Relaxed structures from a DFT study of one impact of a neutral 50 eV Ne atom on bare monoclinic HfO2(-111); incident along the normal, aimed at a point 0.1 Å from the highest Hf atom, on a line that passes 1.69 Å from O at the top and 0.10 Å from Hf 0.9 Å below the top

They can include metastable forms, forms that only their symmetry keeps from distorting, and reference structures, such as a clean host or a free molecule. Many lattices were held, and may come from another functional. Learned potentials proposed many of the starting structures, and made any amorphous part.

A slab after an impact (48 Hf and 96 O atoms), relaxed in r2SCAN with the first 27 atoms held:
144
Lattice="11.8704 0 0 -4.9449 11.0328 0 0 0 26" pbc="T T F"
O 7.925 3.174 2
O 2.319 6.852 2
O -3.286 10.529 2
O 10.59 0.416 2.448
O 4.985 4.093 2.448
O -0.62 7.771 2.448
O 4.385 0.5 2.553
O -1.22 4.177 2.553
O 5.045 7.855 2.553
O 8.164 0.628 2.949
Hf 9.442 2.306 2.904
O 2.559 4.306 2.949
Hf 3.837 5.984 2.904
O -3.046 7.983 2.949
Hf -1.768 9.662 2.904
O 1.771 1.988 3.136
O 8.036 5.665 3.136
O 2.431 9.343 3.136
Hf 3.791 2.556 3.16
Hf -1.815 6.234 3.16
Hf 4.451 9.911 3.16
Hf 6.25 0.095 3.445
Hf 0.579 0.316 3.425
Hf 0.645 3.773 3.445
Hf 6.844 3.994 3.425
Hf 6.911 7.45 3.445
Hf 1.239 7.671 3.425
O 5.831 2.095 3.952
O 0.226 5.772 3.953
O 6.491 9.45 3.952
O -0.578 2.208 4.154
O 5.688 5.885 4.155
O 0.082 9.563 4.156
O 8.532 3.084 4.494
O 2.927 6.757 4.495
O -2.679 10.432 4.496
O 3.72 2.878 5.133
O -1.887 6.557 5.131
O 4.377 10.23 5.132
O 6.637 0.152 5.51
O 1.031 3.828 5.51
O 7.296 7.506 5.509
O 0.238 0.269 5.721
O 6.504 3.945 5.724
O 0.9 7.624 5.722
Hf 5.48 2.02 6.065
Hf -0.126 5.699 6.065
Hf 6.139 9.377 6.064
O 4.223 0.412 6.281
Hf -0.28 2.239 6.286
O -1.383 4.09 6.283
Hf 5.988 5.916 6.287
O 4.884 7.766 6.283
Hf 0.382 9.594 6.287
O 9.641 1.667 6.536
Hf 8.53 3.483 6.492
O 4.042 5.343 6.548
Hf 2.926 7.161 6.492
Hf -2.68 10.84 6.493
O -1.564 9.025 6.554
Hf 8.388 0.09 6.771
Hf 2.784 3.767 6.771
Hf -2.822 7.447 6.77
O 1.784 1.809 7.086
O 8.051 5.486 7.086
O 2.445 9.163 7.086
O 7.228 1.918 7.292
O 1.627 5.599 7.283
O -3.981 9.277 7.284
O 4.494 2.884 7.634
O -1.111 6.577 7.624
O 5.155 10.253 7.627
O -0.277 2.57 8.34
O 5.993 6.252 8.34
O 0.395 9.946 8.341
O 8.845 3.555 8.698
O 3.241 7.232 8.698
O -2.364 10.913 8.699
O 2.434 3.669 8.897
O -3.172 7.345 8.897
O 3.095 11.024 8.9
Hf 1.435 1.714 9.208
Hf 7.701 5.39 9.208
Hf 2.095 9.068 9.21
O 0.193 0.138 9.513
Hf 7.56 1.985 9.505
O 6.457 3.815 9.51
Hf 1.952 5.664 9.496
O 0.851 7.494 9.509
Hf -3.651 9.341 9.497
O -0.014 5.068 9.637
O 5.598 1.395 9.716
Hf 4.501 3.241 9.682
Hf -1.107 6.917 9.675
O 6.254 8.746 9.656
Hf 5.161 10.595 9.677
Hf -1.259 3.456 9.898
Hf 5.007 7.132 9.899
Hf -0.601 10.81 9.903
O 9.589 1.531 10.235
O 3.985 5.21 10.23
O -1.619 8.889 10.225
O 3.195 1.652 10.445
O 9.464 5.327 10.443
O 3.86 9.007 10.443
O 0.52 2.66 10.824
O 6.786 6.331 10.827
O 1.176 9.998 10.829
O 7.532 2.28 11.519
O 1.913 5.937 11.513
O -3.69 9.612 11.515
O 4.767 3.273 11.82
O -0.834 6.944 11.811
O 5.438 10.621 11.813
O 10.252 3.354 12.006
O 4.644 7.03 12.004
O -0.963 10.707 12.008
Hf 3.564 1.69 12.509
Hf -2.04 5.369 12.509
Hf 4.225 9.045 12.508
Hf 9.237 1.46 12.581
Hf 3.632 5.133 12.578
Hf -1.976 8.814 12.58
O 1.617 1.117 12.844
Hf 0.423 2.899 12.801
Hf 6.688 6.575 12.803
Hf 1.082 10.25 12.802
O 7.887 4.798 12.855
O 2.284 8.474 12.857
O 2.461 3.441 12.984
O -3.142 7.122 12.976
O 3.123 10.8 12.969
Hf 6.627 3.145 13.082
Hf 1.021 6.819 13.078
Hf -4.587 10.5 13.078
O 5.417 1.279 13.421
O -0.189 4.961 13.423
O 6.073 8.635 13.421
O 11.107 1.373 13.565
O 5.502 5.051 13.566
O -0.103 8.724 13.564
O 8.165 2.326 13.999
O 2.561 6.005 13.993
O -3.045 9.685 13.995
